Relaxed structures from a DFT study of cyclo[C(CH2)CHCHCHCH] adsorbed on Si-terminated HfSi(210) (axes b < c < a)

They can include metastable forms and reference structures, such as a clean host or a free molecule. Learned potentials proposed many of the starting structures, and made any amorphous part.

A slab (C6H6Hf24Si24), relaxed in rev-vdW-DF2 with the first 20 atoms held:
60
Lattice="11.48 0 0 -4.7718 9.3161 0 0 0 22.5" pbc="T T F"
Si 0.788 1.233 6
Si 4.815 4.577 6
Si -1.598 5.891 6
Si 2.429 9.235 6
Hf 9.566 1.217 6.156
Hf 3.223 2.393 6.156
Hf 7.18 5.875 6.156
Hf 0.837 7.051 6.156
Hf 6.514 2.595 6.669
Hf 0.172 3.771 6.669
Hf 4.129 7.253 6.669
Hf -2.214 8.428 6.669
Si 4.923 0.411 6.825
Si 8.95 3.754 6.825
Si 2.537 5.069 6.825
Si 6.564 8.412 6.825
Si 2.329 3.303 8.543
Si 7.395 4.618 8.543
Si -0.057 7.961 8.543
Si 5.009 9.276 8.543
Hf 4.684 4.618 8.731
Hf 0.739 1.114 8.758
Hf -1.641 5.764 8.752
Hf 2.307 9.261 8.762
Hf 4.03 1.341 9.233
Hf 1.643 5.997 9.218
Si 6.458 2.529 9.343
Hf 9.178 2.483 9.255
Si 0.075 3.755 9.347
Hf 6.789 7.129 9.273
Si -2.313 8.417 9.332
Si 4.089 7.163 9.476
Si 4.949 3.33 11.246
Hf 2.236 3.35 11.171
Hf 7.392 4.532 11.169
Hf -0.115 8.02 11.167
Hf 4.983 9.235 11.193
Si -2.494 6.761 11.304
Si -0.143 2.098 11.375
Si 2.592 7.998 11.384
Hf 1.653 0.167 11.567
Hf 6.751 1.251 11.606
Hf -0.803 4.756 11.614
Si 1.543 5.889 11.978
Si 4.034 1.232 12.059
Si 9.035 2.555 12.069
Hf 4.341 5.852 12.111
Si 6.736 7.353 12.11
H 6.296 4.139 14.025
C 6.93 7.011 14.025
C 5.487 4.868 14.097
H 3.656 3.575 14.248
C 4.095 4.569 14.23
C 5.659 6.275 14.246
H 7.817 6.4 14.248
C 3.41 5.794 14.436
C 4.368 6.85 14.412
H 2.35 5.905 14.644
H 4.159 7.909 14.552
H 6.979 7.95 14.595

A slab (C6H6Hf24Si24), relaxed in rev-vdW-DF2 with the first 20 atoms held:
60
Lattice="11.48 0 0 -4.7718 9.3161 0 0 0 22.5" pbc="T T F"
Si 0.788 1.233 6
Si 4.815 4.577 6
Si -1.598 5.891 6
Si 2.429 9.235 6
Hf 9.566 1.217 6.156
Hf 3.223 2.393 6.156
Hf 7.18 5.875 6.156
Hf 0.837 7.051 6.156
Hf 6.514 2.595 6.669
Hf 0.172 3.771 6.669
Hf 4.129 7.253 6.669
Hf -2.214 8.428 6.669
Si 4.923 0.411 6.825
Si 8.95 3.754 6.825
Si 2.537 5.069 6.825
Si 6.564 8.412 6.825
Si 2.329 3.303 8.543
Si 7.395 4.618 8.543
Si -0.057 7.961 8.543
Si 5.009 9.276 8.543
Hf -1.649 5.783 8.745
Hf 2.311 9.286 8.719
Hf 0.738 1.114 8.76
Hf 4.697 4.593 8.778
Hf 4.039 1.35 9.238
Hf 9.183 2.477 9.229
Hf 1.642 5.991 9.188
Hf 6.804 7.141 9.242
Si 0.071 3.766 9.332
Si -2.314 8.43 9.342
Si 4.09 7.17 9.383
Si 6.483 2.517 9.498
Si 2.524 7.935 11.104
Hf 2.259 3.36 11.169
Hf 7.373 4.607 11.195
Hf -0.15 8.015 11.167
Hf 4.964 9.226 11.222
Si -2.521 6.78 11.348
Si -0.137 2.114 11.375
Si 4.986 3.363 11.43
Hf 1.611 0.13 11.609
Hf -0.798 4.784 11.584
Hf 4.309 5.998 11.842
Si 9.062 2.687 11.92
Si 3.986 1.249 12.042
Si 1.563 5.871 11.961
Si 6.694 7.245 12.035
Hf 6.865 1.061 12.086
C 8.604 0.353 13.918
H 9.699 0.42 13.922
C 3.688 7.088 13.922
C 3.105 8.429 13.976
C 1.732 8.804 14.161
C 7.733 1.427 14.338
H 0.906 8.1 14.251
H 3.053 6.359 14.447
H 4.691 7.101 14.384
C 6.435 0.883 14.484
H 8.045 2.431 14.608
H 5.552 1.408 14.842

A slab (C6H6Hf24Si24), relaxed in rev-vdW-DF2 with the first 20 atoms held:
60
Lattice="11.48 0 0 -4.7718 9.3161 0 0 0 22.5" pbc="T T F"
Si 0.788 1.233 6
Si 4.815 4.577 6
Si -1.598 5.891 6
Si 2.429 9.235 6
Hf 9.566 1.217 6.156
Hf 3.223 2.393 6.156
Hf 7.18 5.875 6.156
Hf 0.837 7.051 6.156
Hf 6.514 2.595 6.669
Hf 0.172 3.771 6.669
Hf 4.129 7.253 6.669
Hf -2.214 8.428 6.669
Si 4.923 0.411 6.825
Si 8.95 3.754 6.825
Si 2.537 5.069 6.825
Si 6.564 8.412 6.825
Si 2.329 3.303 8.543
Si 7.395 4.618 8.543
Si -0.057 7.961 8.543
Si 5.009 9.276 8.543
Hf 4.683 4.622 8.734
Hf -1.637 5.76 8.735
Hf 0.735 1.112 8.765
Hf 2.308 9.273 8.76
Hf 4.033 1.349 9.236
Hf 1.64 6.001 9.206
Hf 9.181 2.479 9.255
Si 0.075 3.751 9.34
Hf 6.787 7.12 9.271
Si -2.317 8.426 9.331
Si 6.458 2.54 9.351
Si 4.077 7.168 9.46
Hf 2.226 3.354 11.171
Hf 7.414 4.559 11.196
Si -2.456 6.781 11.238
Hf -0.116 8.052 11.16
Hf 4.99 9.196 11.214
Si 4.952 3.358 11.266
Si -0.146 2.088 11.372
Si 2.571 8.013 11.355
Hf 1.647 0.152 11.594
Hf 6.75 1.262 11.608
Hf -0.81 4.749 11.597
Si 1.505 5.903 11.961
Si 6.769 7.282 12.038
Si 4.023 1.254 12.063
Si 9.043 2.549 12.069
Hf 4.234 5.877 12.088
H 7.507 5.089 13.458
C 7.025 6.094 13.616
H 5.401 3.681 14.079
C 5.632 5.901 14.109
C 4.941 4.662 14.166
H 7.714 6.592 14.319
C 4.665 6.941 14.285
C 3.56 4.923 14.354
C 3.389 6.331 14.432
H 4.876 8.006 14.352
H 2.776 4.176 14.453
H 2.453 6.855 14.608

A slab (C6H6Hf24Si24), relaxed in rev-vdW-DF2 with the first 20 atoms held:
60
Lattice="11.48 0 0 -4.7718 9.3161 0 0 0 22.5" pbc="T T F"
Si 0.788 1.233 6
Si 4.815 4.577 6
Si -1.598 5.891 6
Si 2.429 9.235 6
Hf 9.566 1.217 6.156
Hf 3.223 2.393 6.156
Hf 7.18 5.875 6.156
Hf 0.837 7.051 6.156
Hf 6.514 2.595 6.669
Hf 0.172 3.771 6.669
Hf 4.129 7.253 6.669
Hf -2.214 8.428 6.669
Si 4.923 0.411 6.825
Si 8.95 3.754 6.825
Si 2.537 5.069 6.825
Si 6.564 8.412 6.825
Si 2.329 3.303 8.543
Si 7.395 4.618 8.543
Si -0.057 7.961 8.543
Si 5.009 9.276 8.543
Hf 0.739 1.116 8.743
Hf 4.693 4.642 8.705
Hf -1.649 5.762 8.766
Hf 2.306 9.261 8.78
Hf 4.024 1.333 9.195
Hf 9.194 2.476 9.249
Hf 1.649 6.005 9.23
Hf 6.79 7.139 9.22
Si 0.076 3.76 9.335
Si -2.312 8.416 9.327
Si 6.465 2.516 9.356
Si 4.086 7.179 9.478
Si 4.86 3.307 11.075
Hf 2.215 3.365 11.164
Hf -0.138 8.018 11.168
Hf 4.983 9.242 11.187
Si -0.093 2.076 11.326
Hf 7.339 4.467 11.322
Si -2.534 6.728 11.36
Si 2.579 8.039 11.414
Hf 1.631 0.097 11.599
Hf -0.779 4.751 11.612
Hf 6.753 1.371 11.71
Si 6.675 7.337 11.906
Si 4.005 1.224 12.013
Si 9.184 2.515 12.041
Si 1.562 5.915 12.007
Hf 4.4 5.819 12.059
C 6.68 3.421 13.489
H 6.36 2.397 13.812
C 5.625 4.408 13.836
H 3.678 3.286 13.924
H 7.604 3.64 14.044
C 4.202 4.237 13.977
C 5.888 5.78 14.163
H 6.884 6.205 14.272
C 3.631 5.473 14.399
C 4.669 6.436 14.481
H 2.592 5.631 14.67
H 4.565 7.476 14.78

A slab (C6H6Hf24Si24), relaxed in rev-vdW-DF2 with the first 20 atoms held:
60
Lattice="11.48 0 0 -4.7718 9.3161 0 0 0 22.5" pbc="T T F"
Si 0.788 1.233 6
Si 4.815 4.577 6
Si -1.598 5.891 6
Si 2.429 9.235 6
Hf 9.566 1.217 6.156
Hf 3.223 2.393 6.156
Hf 7.18 5.875 6.156
Hf 0.837 7.051 6.156
Hf 6.514 2.595 6.669
Hf 0.172 3.771 6.669
Hf 4.129 7.253 6.669
Hf -2.214 8.428 6.669
Si 4.923 0.411 6.825
Si 8.95 3.754 6.825
Si 2.537 5.069 6.825
Si 6.564 8.412 6.825
Si 2.329 3.303 8.543
Si 7.395 4.618 8.543
Si -0.057 7.961 8.543
Si 5.009 9.276 8.543
Hf 0.74 1.115 8.743
Hf 4.693 4.641 8.705
Hf -1.649 5.761 8.766
Hf 2.306 9.26 8.779
Hf 4.024 1.332 9.195
Hf 9.194 2.475 9.249
Hf 1.65 6.005 9.231
Hf 6.791 7.139 9.22
Si 0.077 3.76 9.335
Si -2.312 8.415 9.327
Si 6.466 2.515 9.354
Si 4.087 7.178 9.477
Si 4.86 3.305 11.074
Hf 2.217 3.364 11.164
Hf -0.136 8.016 11.169
Hf 4.983 9.242 11.186
Si -0.091 2.076 11.325
Hf 7.338 4.464 11.324
Si -2.532 6.726 11.362
Si 2.582 8.036 11.414
Hf 1.633 0.096 11.599
Hf -0.777 4.75 11.614
Hf 6.754 1.367 11.704
Si 6.678 7.34 11.903
Si 4.006 1.223 12.012
Si 9.186 2.514 12.04
Si 1.566 5.913 12.011
Hf 4.408 5.816 12.056
C 6.677 3.387 13.482
H 6.333 2.367 13.791
C 5.637 4.391 13.828
H 3.674 3.298 13.929
H 7.598 3.586 14.048
C 4.212 4.241 13.978
C 5.924 5.759 14.149
H 6.928 6.167 14.252
C 3.664 5.487 14.403
C 4.718 6.435 14.474
H 2.63 5.662 14.682
H 4.633 7.477 14.772
